Relaxed structures: amorphous SiO2/HfO2 with an oxide layer of 75% Mg and 25% Te

Each slab has the added oxide between SiO2 below and HfO2 above. Learned potentials melted, quenched and relaxed it. DFT then relaxed only its middle, for up to 12 steps.

A slab (Hf24Mg6O106Si24Te2), relaxed in r2SCAN:
162
Lattice="10.5 0 0 0 10.5 0 0 0 28" pbc="T T F"
O 7.371 4.934 5.091
O 4.651 5.591 5.063
O 1.428 1.684 5.338
O 9.384 2.866 5.332
O 2.756 3.813 5.299
O 6.246 7.569 5.277
O 9.777 0.232 5.602
Si 6.162 5.963 5.58
O 4.251 1.66 5.764
Si 10.389 1.69 5.906
O 6.855 2.518 5.942
Si 8.045 3.649 5.919
Si 3.29 5.213 5.881
O 2.093 6.323 5.894
O 6.211 10.37 5.903
Si 2.782 2.344 5.987
O 8.3 8.687 6.051
O 0.492 8.458 6.241
Si 6.706 8.83 6.223
Si 5.757 1.38 6.378
Si 9.676 9.382 6.486
Si 1.117 7.121 6.932
O 6.214 5.723 7.185
O 8.59 4.231 7.359
O 3.717 4.89 7.411
O 10.267 6.33 7.418
O 10.495 1.789 7.538
O 2.528 2.356 7.605
O 6.161 8.542 7.72
O 5.701 1.542 7.99
O 9.468 9.701 8.057
O 0.676 4.146 8.223
Si 9.78 4.975 8.184
Si 5.046 5.304 8.217
O 2.06 7.514 8.203
Si 1.121 2.605 8.379
O 5.355 3.968 9.062
Si 6.178 7.723 9.068
O 4.985 6.61 9.186
O 7.533 6.897 9.287
Si 5.768 2.41 9.383
O 1.078 9.559 9.537
Si 9.983 9.689 9.6
O 9.621 5.542 9.689
Si 2.035 8.242 9.679
O 3.536 8.871 9.757
O 1.101 2.168 9.926
O 7.094 2.426 10.209
Si 8.787 6.838 10.264
O 6.058 8.802 10.279
O 4.651 1.703 10.434
O 9.399 8.324 10.352
O 9.633 0.527 10.473
Si 4.588 8.792 10.938
Si 10.398 1.879 11.013
O 9.377 3.217 10.984
O 1.683 7.444 10.997
O 3.891 4.832 11.724
O 8.498 6.024 11.663
Si 9.501 4.661 11.819
Si 4.845 1.065 11.917
O 4.576 7.54 11.966
O 4.273 10.014 11.98
Mg 7.365 2.715 12.08
Te 2.814 3.438 12.134
O 0.541 4.955 12.19
O 0.48 1.857 12.501
Mg 5.361 5.725 12.52
O 6.315 0.985 12.576
Mg 1.141 6.772 12.707
O 3.889 1.957 12.907
O 6.186 4.026 13.053
O 8.918 4.116 13.262
Mg 0.367 3.369 13.717
O 9.966 7.195 13.765
Hf 3.987 8.257 13.777
O 8.438 9.723 13.936
O 2.414 3.945 13.955
O 2.521 6.837 14.171
O 4.961 6.482 14.373
O 2.719 9.711 14.441
Hf 6.815 0.183 14.518
O 5.58 9.14 14.452
Si 6.281 3.675 14.647
Si 9.216 8.438 14.58
O 6.97 2.219 14.813
Hf 9.016 5.581 14.899
O 8.041 7.468 15.212
O 10.47 4.226 15.343
O 7.182 4.897 15.33
Hf 3.418 5.369 15.293
Te 2.735 0.806 15.375
O 4.825 3.768 15.415
O 10.303 9.027 15.605
Mg 6.3 6.848 15.793
O 4.465 0.713 16.068
O 6.831 10.426 16.569
O 2.139 5.586 16.88
O 4.987 5.822 16.933
O 9.442 5.922 16.863
O 1.935 0.078 16.965
O 9.218 0.687 17.276
Hf 0.389 4.301 17.289
O 1.467 2.707 17.471
O 6.282 8.147 17.52
Hf 0.043 9.687 17.457
Mg 5.15 3.906 17.561
Si 7.292 9.392 17.724
Hf 5.276 0.982 18.02
O 8.71 8.654 17.984
O 3.973 2.458 18.146
O 6.633 2.499 18.087
O 9.355 3.449 18.19
O 0.555 7.939 18.406
O 3.666 7.931 18.522
Hf 8.483 1.851 18.61
Hf 9.169 6.72 18.633
Hf 2.23 1.38 18.699
Hf 2.175 6.722 18.652
Hf 5.285 6.796 18.691
O 7.311 5.933 19.039
O 7.048 10.417 19.016
O 3.82 0.131 19.123
O 0.353 5.464 19.102
O 0.503 0.289 19.167
O 3.815 5.388 19.19
O 2.055 1.412 20.776
O 5.549 1.411 20.77
O 9.058 1.414 20.769
O 2.055 6.661 20.773
O 5.553 6.662 20.773
O 9.056 6.664 20.77
O 2.053 4.139 20.966
O 5.55 4.14 20.962
O 9.052 4.142 20.963
O 2.055 9.387 20.965
O 5.551 9.39 20.969
O 9.055 9.394 20.965
Hf 0.306 0.01 21.257
Hf 3.803 0.008 21.262
Hf 7.303 0.007 21.256
Hf 0.302 5.258 21.256
Hf 3.802 5.259 21.258
Hf 7.302 5.259 21.256
Hf 2.053 2.674 22.358
Hf 5.551 2.673 22.352
Hf 9.053 2.672 22.351
Hf 2.053 7.923 22.356
Hf 5.553 7.922 22.357
Hf 9.054 7.926 22.353
O 0.303 1.384 22.728
O 3.804 1.385 22.731
O 7.304 1.384 22.721
O 0.303 6.635 22.724
O 3.802 6.634 22.728
O 7.304 6.634 22.725
O 0.3 3.825 22.782
O 3.803 3.826 22.784
O 7.3 3.823 22.778
O 0.303 9.077 22.782
O 3.801 9.075 22.788
O 7.303 9.075 22.782

A slab (Hf24Mg6O106Si24Te2), relaxed in r2SCAN:
162
Lattice="10.5 0 0 0 10.5 0 0 0 29" pbc="T T F"
O 0.847 8.879 5.36
O 0.932 1.259 5.576
O 0.265 6.257 5.687
O 2.784 7.264 5.703
Si 1.23 7.497 6.13
Si 0.783 10.255 6.211
O 1.045 3.868 6.281
O 8.918 4.305 6.349
O 5.348 8.243 6.313
O 4.71 5.647 6.44
Si 10.377 4.962 6.594
Si 4.135 7.156 6.559
Si 1.398 2.364 6.705
O 9.794 10.191 6.808
O 8.168 1.87 6.931
O 2.973 2.084 7.006
O 4.761 0.127 7.097
O 6.418 3.913 7.127
O 2.071 10.156 7.23
Si 7.937 3.423 7.304
O 7.31 9.97 7.312
Si 5.804 9.42 7.381
Si 8.584 0.428 7.555
Si 3.33 0.616 7.636
Si 5.347 4.935 7.756
O 1.03 7.616 7.76
O 0.608 2.029 8.086
O 3.703 7.353 8.118
O 10.328 5.417 8.156
O 4.253 4.157 8.665
O 5.888 6.121 8.778
O 8.192 3.64 8.878
Si 0.256 6.779 8.925
O 5.713 8.797 8.884
O 9.165 0.664 9.076
O 3.46 0.611 9.243
Si 4.938 7.411 9.175
Si 0.016 1.391 9.444
O 9.557 7.591 9.637
O 1.306 6.398 10.126
Si 3.788 3.775 10.161
O 1.109 0.565 10.293
O 2.468 2.791 10.293
O 10.039 2.618 10.37
Si 8.585 3.422 10.421
Si 2.608 1.156 10.502
O 4.383 7.542 10.634
O 4.959 2.947 10.855
O 7.45 2.452 11.039
O 3.369 5.069 11.002
Si 8.927 8.181 11.055
O 8.654 9.715 11.128
O 9.089 4.551 11.418
O 7.613 7.278 11.447
Si 2.077 5.944 11.47
Si 6.097 2.503 11.911
Mg 0.371 3.476 11.905
O 3.202 0.857 11.962
Si 4.213 7.647 12.221
O 5.777 0.899 12.329
O 10.035 7.714 12.291
O 2.692 7.104 12.442
O 1.165 5.104 12.495
Mg 7.696 10.452 12.629
O 4.192 9.165 12.691
Mg 9.441 5.809 12.839
Si 4.376 0.218 12.928
O 5.386 6.83 12.926
O 0.487 1.957 12.976
Si 6.93 7.427 12.979
O 6.029 3.408 13.213
O 6.915 8.934 13.442
O 8.265 1.761 13.53
O 9.675 10.192 13.643
Te 0.477 8.831 13.735
Si 9.79 1.37 13.802
O 7.804 6.348 13.794
Te 3.829 3.23 14.256
O 4.203 0.54 14.507
O 10.035 5.183 14.607
Mg 1.417 5.297 14.728
Mg 7.096 2.944 14.838
O 3.474 4.994 14.765
O 10.134 7.866 15.075
O 2.222 2.758 15.235
O 10.119 1.502 15.396
O 5.07 2.774 15.599
Hf 8.522 5.982 15.687
O 1.313 9.664 15.659
O 7.189 0.987 16.001
O 7.695 4.328 16.017
Hf 1.682 1.072 16.169
O 1.878 6.607 16.248
O 7.22 7.615 16.173
Hf 5.248 0.807 16.433
Mg 3.623 5.731 16.597
Hf 8.958 0.871 16.93
Hf 0.708 7.971 16.973
O 3.342 1.116 17.308
O 5.134 6.699 17.44
Si 6.244 7.929 17.372
O 5.244 9.322 17.439
O 9.719 6.428 17.47
O 0.436 1.328 17.639
O 9.339 9.539 17.581
O 5.69 1.939 18.072
O 3.883 4.463 18.094
O 2.094 8.725 18.301
O 8.601 2.229 18.384
O 7.13 7.973 18.764
Hf 3.74 2.458 18.992
O 7.128 5.092 19.016
O 1.875 2.79 19.221
Hf 5.197 5.556 19.164
Hf 3.772 9.147 19.212
Hf 8.951 5.763 19.258
Hf 0.047 2.192 19.403
Hf 8.54 9.253 19.457
Hf 6.957 2.163 19.573
O 7.204 0.277 19.667
O 4.239 0.49 19.846
O 9.887 4.083 19.866
O 4.561 7.431 19.891
O 9.661 7.533 19.923
O 9.981 0.345 19.975
O 5.176 3.612 20.002
O 3.316 2.183 21.541
O 8.563 2.181 21.537
O 3.311 5.674 21.543
O 8.56 5.674 21.545
O 3.314 9.173 21.544
O 8.563 9.171 21.543
O 0.589 2.177 21.738
O 5.84 2.176 21.733
O 0.586 5.676 21.746
O 5.838 5.675 21.74
O 0.589 9.174 21.741
O 5.838 9.175 21.738
Hf 4.726 0.426 22.027
Hf 9.977 0.426 22.024
Hf 4.723 3.925 22.026
Hf 9.973 3.925 22.03
Hf 4.723 7.423 22.027
Hf 9.974 7.425 22.033
Hf 2.061 2.176 23.125
Hf 7.311 2.176 23.122
Hf 2.06 5.674 23.13
Hf 7.309 5.674 23.128
Hf 2.059 9.174 23.128
Hf 7.309 9.174 23.126
O 3.354 0.427 23.497
O 8.602 0.428 23.491
O 3.352 3.925 23.499
O 8.602 3.924 23.502
O 3.351 7.424 23.498
O 8.601 7.425 23.503
O 0.914 0.426 23.551
O 6.163 0.427 23.551
O 0.911 3.924 23.557
O 6.161 3.924 23.551
O 0.911 7.427 23.561
O 6.161 7.426 23.553
